Relaxed structures from a DFT study of the reaction N2* → 2 N* on Ru(0001) precovered with 9.8 NH per nm²

They can include metastable forms and reference structures, such as a clean host or a free molecule. Learned potentials proposed many of the starting structures, and made any amorphous part.

A slab (H10N10Ru64), relaxed in rev-vdW-DF2 with the first 32 atoms held:
84
Lattice="10.8425 0 0 -5.4212 9.3898 0 0 0 22.5" pbc="T T F"
Ru 0 1.565 6
Ru 2.711 1.565 6
Ru 5.421 1.565 6
Ru 8.132 1.565 6
Ru -1.355 3.912 6
Ru 1.355 3.912 6
Ru 4.066 3.912 6
Ru 6.777 3.912 6
Ru -2.711 6.26 6
Ru 0 6.26 6
Ru 2.711 6.26 6
Ru 5.421 6.26 6
Ru -4.066 8.607 6
Ru -1.355 8.607 6
Ru 1.355 8.607 6
Ru 4.066 8.607 6
Ru 1.355 0.783 8.138
Ru 4.066 0.783 8.138
Ru 6.777 0.783 8.138
Ru 9.487 0.783 8.138
Ru 0 3.13 8.138
Ru 2.711 3.13 8.138
Ru 5.421 3.13 8.138
Ru 8.132 3.13 8.138
Ru -1.355 5.477 8.138
Ru 1.355 5.477 8.138
Ru 4.066 5.477 8.138
Ru 6.777 5.477 8.138
Ru -2.711 7.825 8.138
Ru 0 7.825 8.138
Ru 2.711 7.825 8.138
Ru 5.421 7.825 8.138
Ru 2.704 1.542 10.237
Ru 0.018 1.557 10.225
Ru 5.389 1.567 10.236
Ru -0.02 6.272 10.247
Ru 5.431 6.271 10.235
Ru 4.077 8.61 10.239
Ru 8.126 1.573 10.274
Ru -1.349 3.922 10.252
Ru 1.356 3.916 10.267
Ru 4.075 3.91 10.287
Ru 6.761 3.927 10.261
Ru -2.709 6.241 10.281
Ru 2.716 6.245 10.253
Ru -4.068 8.618 10.263
Ru -1.348 8.629 10.257
Ru 1.329 8.607 10.274
Ru -0.04 3.08 12.33
Ru 2.716 7.917 12.334
Ru 9.472 0.726 12.366
Ru 1.268 0.769 12.376
Ru 5.45 3.101 12.439
Ru 2.68 3.201 12.446
Ru -2.734 7.828 12.441
Ru 0.033 7.808 12.449
Ru 5.427 7.869 12.36
Ru 6.86 0.736 12.478
Ru 4.04 0.805 12.526
Ru 8.162 3.122 12.459
Ru 1.434 5.462 12.45
Ru 3.999 5.465 12.454
Ru 6.719 5.489 12.543
Ru -1.309 5.44 12.587
N 5.484 1.544 13.678
N 2.539 1.609 13.652
N -1.264 3.748 13.727
N 6.768 3.864 13.694
N -2.745 6.3 13.705
N 0.149 6.274 13.706
N 5.292 6.39 13.676
N -1.354 8.589 13.657
N 2.713 4.692 13.785
N 2.798 9.345 13.766
H 2.544 1.615 14.679
H 5.482 1.567 14.706
H 6.765 3.856 14.723
H -2.78 6.329 14.733
H 0.172 6.26 14.733
H 5.302 6.364 14.704
H -1.363 8.564 14.684
H -1.292 3.744 14.755
H 2.685 4.714 14.811
H 2.816 9.338 14.79
